Relaxed surfaces of CoPt (P63/mmc)

Miller indices refer to the conventional cell with roughly a = 5.4 Å, c = 12.9 Å. A slab's termination, or an adsorbate's site, needn't be the most stable one. Unless it was free, the lattice is the bulk crystal's, which may come from another functional.

A (0001) slab with O added as an adsorbate (36 Co, 1 O and 36 Pt atoms, net moment 88.4 μB), relaxed in r2SCAN with the first 36 atoms held:
73
Lattice="0 9.2822 0 -8.0386 4.6411 0 0 0 24.8243" pbc="T T F"
Pt 0 1.549 5.852
Pt -6.697 3.867 5.852
Pt -4.021 3.867 5.852
Pt -1.338 3.867 5.852
Pt -2.68 6.19 5.852
Pt -6.7 8.508 5.852
Pt -4.018 8.508 5.852
Pt -1.341 8.508 5.852
Pt -5.359 10.831 5.852
Co -2.68 1.547 5.966
Co -5.359 6.188 5.966
Co 0 6.188 5.966
Co 0 0 7.904
Co -3.957 2.284 7.919
Co -1.402 2.284 7.919
Co -2.68 4.641 7.904
Co -5.359 4.713 7.919
Co 0 4.713 7.919
Co -6.636 6.926 7.919
Co -4.082 6.926 7.919
Co -1.277 6.926 7.919
Co -5.359 9.282 7.904
Co -2.68 9.355 7.919
Co -6.761 11.567 7.919
Co -2.68 1.547 9.92
Co -5.359 6.188 9.92
Co 0 6.188 9.92
Pt 0 1.555 9.988
Pt -6.692 3.864 9.988
Pt -4.026 3.864 9.988
Pt -1.333 3.864 9.988
Pt -2.68 6.196 9.988
Pt -6.706 8.505 9.988
Pt -4.012 8.505 9.988
Pt -1.347 8.505 9.988
Pt -5.359 10.837 9.988
Pt -1.335 0.771 12.346
Pt -2.674 3.078 12.323
Pt -6.685 5.412 12.329
Pt -4.02 5.416 12.337
Pt -1.328 5.419 12.326
Pt -5.357 7.723 12.326
Pt -6.7 10.056 12.337
Pt -4.003 10.059 12.323
Pt -8.03 12.365 12.329
Co -5.337 3.082 12.403
Co -8.037 7.744 12.382
Co -2.686 7.73 12.382
Co -4.074 2.352 14.405
Co -1.3 2.378 14.411
Co -5.349 4.539 14.414
Co -8.008 4.623 14.406
Co -2.677 4.6 14.417
Co -0.001 4.565 14.381
Co -6.779 6.99 14.38
Co -3.954 7.001 14.381
Co -1.404 7.017 14.38
Co -2.709 9.219 14.411
Co -5.322 9.301 14.417
Co -6.605 11.645 14.414
Co -0.016 3.094 16.332
Co -2.688 7.749 16.332
Pt -1.316 0.76 16.45
Pt -1.339 5.443 16.431
Pt -4.009 5.46 16.443
Pt -5.383 7.721 16.431
Pt -6.733 10.024 16.443
Co -5.42 3.129 16.457
Pt -2.605 3.131 16.538
Pt -6.697 5.422 16.454
Pt -0.005 7.73 16.454
Pt -4.014 9.973 16.538
O -4.195 2.422 17.671

A (0001) slab with O added as an adsorbate (36 Co, 1 O and 36 Pt atoms, net moment 88.3 μB), relaxed in r2SCAN with the first 36 atoms held:
73
Lattice="0 9.2822 0 -8.0386 4.6411 0 0 0 24.8243" pbc="T T F"
Pt 0 1.549 5.852
Pt -6.697 3.867 5.852
Pt -4.021 3.867 5.852
Pt -1.338 3.867 5.852
Pt -2.68 6.19 5.852
Pt -6.7 8.508 5.852
Pt -4.018 8.508 5.852
Pt -1.341 8.508 5.852
Pt -5.359 10.831 5.852
Co -2.68 1.547 5.966
Co -5.359 6.188 5.966
Co 0 6.188 5.966
Co 0 0 7.904
Co -3.957 2.284 7.919
Co -1.402 2.284 7.919
Co -2.68 4.641 7.904
Co -5.359 4.713 7.919
Co 0 4.713 7.919
Co -6.636 6.926 7.919
Co -4.082 6.926 7.919
Co -1.277 6.926 7.919
Co -5.359 9.282 7.904
Co -2.68 9.355 7.919
Co -6.761 11.567 7.919
Co -2.68 1.547 9.92
Co -5.359 6.188 9.92
Co 0 6.188 9.92
Pt 0 1.555 9.988
Pt -6.692 3.864 9.988
Pt -4.026 3.864 9.988
Pt -1.333 3.864 9.988
Pt -2.68 6.196 9.988
Pt -6.706 8.505 9.988
Pt -4.012 8.505 9.988
Pt -1.347 8.505 9.988
Pt -5.359 10.837 9.988
Pt -1.348 0.784 12.33
Pt -2.679 3.085 12.343
Pt -6.691 5.418 12.323
Pt -4.026 5.418 12.333
Pt -1.332 5.42 12.341
Pt -5.356 7.726 12.326
Pt -0.006 7.734 12.329
Pt -6.713 10.057 12.331
Pt -4.02 10.064 12.329
Co -5.341 3.1 12.381
Co -0.016 3.108 12.401
Co -2.683 7.717 12.381
Co -4.067 2.366 14.406
Co -1.265 2.378 14.416
Co -0.015 4.549 14.416
Co -5.354 4.571 14.392
Co -2.664 4.635 14.447
Co -8.032 4.664 14.402
Co -6.764 6.998 14.392
Co -3.952 6.993 14.391
Co -1.401 6.979 14.407
Co -2.678 9.211 14.378
Co -5.376 9.266 14.405
Co -6.636 11.637 14.379
Co -5.347 3.095 16.322
Co -2.672 7.725 16.322
Pt -4.025 10.028 16.441
Pt -1.362 10.015 16.445
Pt -6.675 10.097 16.446
Pt -8.017 12.395 16.44
Pt -2.762 3.064 16.541
Pt -6.703 5.418 16.454
Pt -4.055 5.436 16.471
Pt -1.354 5.502 16.543
Co -8.018 7.72 16.452
Pt -5.364 7.738 16.453
O -1.145 3.756 17.7

A (0001) slab (36 Co and 36 Pt atoms, net moment 87.5 μB), relaxed in r2SCAN with the first 36 atoms held:
72
Lattice="0 9.2822 0 -8.0386 4.6411 0 0 0 24.8243" pbc="T T F"
Pt 0 1.549 5.852
Pt -6.697 3.867 5.852
Pt -4.021 3.867 5.852
Pt -1.338 3.867 5.852
Pt -2.68 6.19 5.852
Pt -6.7 8.508 5.852
Pt -4.018 8.508 5.852
Pt -1.341 8.508 5.852
Pt -5.359 10.831 5.852
Co -2.68 1.547 5.966
Co -5.359 6.188 5.966
Co 0 6.188 5.966
Co 0 0 7.904
Co -3.957 2.284 7.919
Co -1.402 2.284 7.919
Co -2.68 4.641 7.904
Co -5.359 4.713 7.919
Co 0 4.713 7.919
Co -6.636 6.926 7.919
Co -4.082 6.926 7.919
Co -1.277 6.926 7.919
Co -5.359 9.282 7.904
Co -2.68 9.355 7.919
Co -6.761 11.567 7.919
Co -2.68 1.547 9.92
Co -5.359 6.188 9.92
Co 0 6.188 9.92
Pt 0 1.555 9.988
Pt -6.692 3.864 9.988
Pt -4.026 3.864 9.988
Pt -1.333 3.864 9.988
Pt -2.68 6.196 9.988
Pt -6.706 8.505 9.988
Pt -4.012 8.505 9.988
Pt -1.347 8.505 9.988
Pt -5.359 10.837 9.988
Pt -1.34 0.774 12.333
Pt -2.676 3.082 12.33
Pt -6.692 5.416 12.33
Pt -4.025 5.418 12.331
Pt -1.329 5.418 12.33
Pt -5.357 7.724 12.33
Pt -6.705 10.059 12.331
Pt -4.007 10.059 12.33
Pt -8.036 12.37 12.33
Co -5.345 3.086 12.392
Co -8.036 7.747 12.392
Co -2.688 7.727 12.392
Co -4.084 2.358 14.397
Co -1.276 2.355 14.4
Co -8.03 4.636 14.412
Co -5.356 4.568 14.398
Co -2.683 4.636 14.416
Co -6.759 6.993 14.399
Co -3.953 6.996 14.397
Co -1.397 6.998 14.399
Co -8.035 9.207 14.397
Co -2.677 9.21 14.4
Co -5.356 9.287 14.416
Co -6.634 11.636 14.398
Co -5.362 3.096 16.348
Co -8.035 7.728 16.348
Co -2.671 7.736 16.348
Pt -1.338 0.772 16.465
Pt -2.676 3.091 16.464
Pt -6.691 5.416 16.466
Pt -4.014 5.417 16.464
Pt -1.335 5.411 16.464
Pt -5.354 7.733 16.464
Pt -6.698 10.05 16.464
Pt -4.015 10.054 16.464
Pt -8.036 12.369 16.466
